Relaxed crystal structures

In2GeBi2 (C2/m), relaxed in r2SCAN+rVV10:
{"group": "C2/m", "cell": {"a": 11.987, "b": 4.053, "c": 11.774, "beta": 92.66}, "sites": [["In", "4i", 0.0799, 0, 0.1997], ["In", "4i", 0.1233, 0, 0.4832], ["Ge", "4i", 0.2869, 0, 0.671], ["Bi", "4i", 0.3466, 0, 0.0049], ["Bi", "4i", 0.3775, 0, 0.2715]]}

In2SnBi2 (C2/m), no spin, relaxed in r2SCAN+rVV10:
{"group": "C2/m", "cell": {"a": 13.299, "b": 4.298, "c": 10.366, "beta": 91.61}, "sites": [["In", "4i", 0.0157, 0, 0.1512], ["In", "4i", 0.1038, 0, 0.4462], ["Sn", "4i", 0.2727, 0, 0.6885], ["Bi", "4i", 0.3351, 0, -0.0269], ["Bi", "4i", 0.3995, 0, 0.3143]]}

Ga2SnBi2 (C2/m), relaxed in r2SCAN+rVV10:
{"group": "C2/m", "cell": {"a": 9.388, "b": 5.725, "c": 10.144, "beta": 102.34}, "sites": [["Ga", "4i", 0.1078, 0, 0.096], ["Ga", "4i", 0.1278, 0, 0.3455], ["Sn", "4i", 0.1865, 0, 0.627], ["Bi", "4i", 0.3271, 0, -0.0636], ["Bi", "4i", 0.4623, 0, 0.3448]]}

In2GeSb2 (C2/m), relaxed in r2SCAN+rVV10:
{"group": "C2/m", "cell": {"a": 12.067, "b": 3.962, "c": 11.36, "beta": 90.09}, "sites": [["In", "4i", 0.0688, 0, 0.2049], ["In", "4i", 0.1244, 0, 0.4882], ["Ge", "4i", 0.2794, 0, 0.6794], ["Sb", "4i", 0.3387, 0, -0.0016], ["Sb", "4i", 0.3742, 0, 0.2552]]}

Ga2GeBi2 (C2/m), relaxed in r2SCAN+rVV10:
{"group": "C2/m", "cell": {"a": 13.123, "b": 4.16, "c": 9.647, "beta": 103.44}, "sites": [["Ga", "4i", 0.0383, 0, 0.131], ["Ga", "4i", 0.1783, 0, 0.3553], ["Ge", "4i", 0.1955, 0, 0.6205], ["Bi", "4i", 0.3396, 0, -0.0081], ["Bi", "4i", 0.4399, 0, 0.3144]]}

In2SnBi2 (C2/m), relaxed in r2SCAN+rVV10:
{"group": "C2/m", "cell": {"a": 13.291, "b": 4.297, "c": 10.373, "beta": 91.63}, "sites": [["In", "4i", 0.0155, 0, 0.1512], ["In", "4i", 0.1038, 0, 0.4458], ["Sn", "4i", 0.2725, 0, 0.6885], ["Bi", "4i", 0.335, 0, -0.0274], ["Bi", "4i", 0.3998, 0, 0.3148]]}

In2SnBi2 (P-1), relaxed in r2SCAN+rVV10:
{"group": "P-1", "cell": {"a": 6.589, "b": 4.401, "c": 10.592, "alpha": 85.1, "beta": 93.07, "gamma": 103.44}, "sites": [["In", "2i", 0.0151, 0.0903, 0.1433], ["In", "2i", 0.1492, 0.2727, 0.4349], ["Sn", "2i", 0.5774, 0.1236, 0.6743], ["Bi", "2i", 0.6742, 0.286, -0.0517], ["Bi", "2i", 0.7632, 0.4955, 0.2951]]}

In2GeBi2 (P-1), relaxed in r2SCAN+rVV10:
{"group": "P-1", "cell": {"a": 6.495, "b": 4.227, "c": 10.61, "alpha": 86.46, "beta": 91.62, "gamma": 103.78}, "sites": [["In", "2i", -0.013, 0.0644, 0.1474], ["In", "2i", 0.1572, 0.2632, 0.4216], ["Ge", "2i", 0.5969, 0.1413, 0.6893], ["Bi", "2i", 0.6755, 0.2963, -0.0542], ["Bi", "2i", 0.7252, 0.4747, 0.3136]]}

InBi (Fm-3m), relaxed in r2SCAN+rVV10:
{"group": "Fm-3m", "cell": {"a": 6.219}, "sites": [["In", "4a", 0, 0, 0], ["Bi", "4b", 0.5, 0.5, 0.5]]}
